Computed properties of Ba2Ag2Pd2Sb3 (I-4m2)

Ba2Ag2Pd2Sb3 was built from Ca2Pt2Pd2P3 (I-4m2; itself a constructed crystal) by replacing Ca by Ba, then replacing P by Sb, then replacing Pt by Ag.

The geometry is from r2SCAN (our DFT code, 500 eV cutoff) under symmetry constraints. Values from the hybrid HSE06 (our DFT code), PBEsol (our DFT code) and the machine-learned potential PET-OMat-S follow a separate relaxation.

Computing times, on virtual CPUs of a shared AMD EPYC server
Method | k-points | One run
r2SCAN (our DFT code) | 7×7×7 | 2.3 min on 1 CPU
PBEsol (our DFT code) | 7×7×7 | 96 s on 1 CPU
MS2 (VASP) | 7×7×7 | not given
OFR2 (VASP) | 7×7×7 | not given
HSE06 (our DFT code) | 7×7×7 | 74 s on 16 CPUs
PET-OMat-S | n/a | under 1 s on 1 CPU
PBEsol+DMFT (w2dynamics) | 8×8×8 | not given
One run is the wall time to compute the 9-atom cell from scratch, at fixed geometry with those k-points, plus any analysis of its bands, orbitals and charges, which differs between methods. DMFT's k-points and times are for primitive cells, which can have fewer atoms, and one run covers its bands and all the iterations of its loop.

HSE06 tends to make a metal's bands too wide and its moments too large, so a GGA is often nearer to measurement. The density of states is a broadened average over interpolated bands, and can be 20% or more from the value at the Fermi level itself.

Property | r2SCAN | HSE06 | PBEsol | PET-OMat-S
Formation energy (eV/atom) | −0.705 | −0.778 | −0.621 | −0.596
Volume per atom (Å³) | 27.41 | 27.45 | 26.32 | 27.96
Bulk modulus (GPa) | 58 | n/a | 62 | 50
Density of states at E_F (states/eV per atom) | 0.19 | 0.16 | 0.22 | n/a
Shear modulus (GPa) | 26 | n/a | 27 | 21
Debye temperature from elasticity (K) | 209 | n/a | 211 | 189
Highest phonon at Γ (cm⁻¹) | n/a | n/a | 199 | 181

It has no band gap in r2SCAN. It has none in HSE06 either. Local-orbital vdW-DF2 in the program SIESTA disagrees on the volume per atom, giving 31.39 Å³. Dynamical mean-field theory (PBEsol+DMFT in w2dynamics; U = 5.1 eV and J = 0.7 eV on Pd d; a static U of 2 eV on Sb p) describes the paramagnet at 600 K. Such results depend on U and J, and some true Mott insulators stay metals. The paramagnet is a Fermi liquid. It has a mass enhancement of 1.0 and no large unscreened d moment.

At 0 K, PBEsol finds no imaginary vibration at the zone centre.

The crystal is tetragonal (I-4m2). Its primitive cell in extended XYZ format, in Å:
9
Lattice="0 -4.7032 0 -4.7032 0 0 2.3516 -2.3516 -11.1522" pbc="T T T"
Sb 0 -2.352 -5.576
Sb -2.352 -2.352 -1.492
Sb 0 -4.703 -9.661
Ba -2.352 -2.352 -8.396
Ba 0 -4.703 -2.757
Pd 0 -2.352 -0.004
Pd 0 -2.352 -11.148
Ag -2.352 -2.352 -4.295
Ag 0 -4.703 -6.857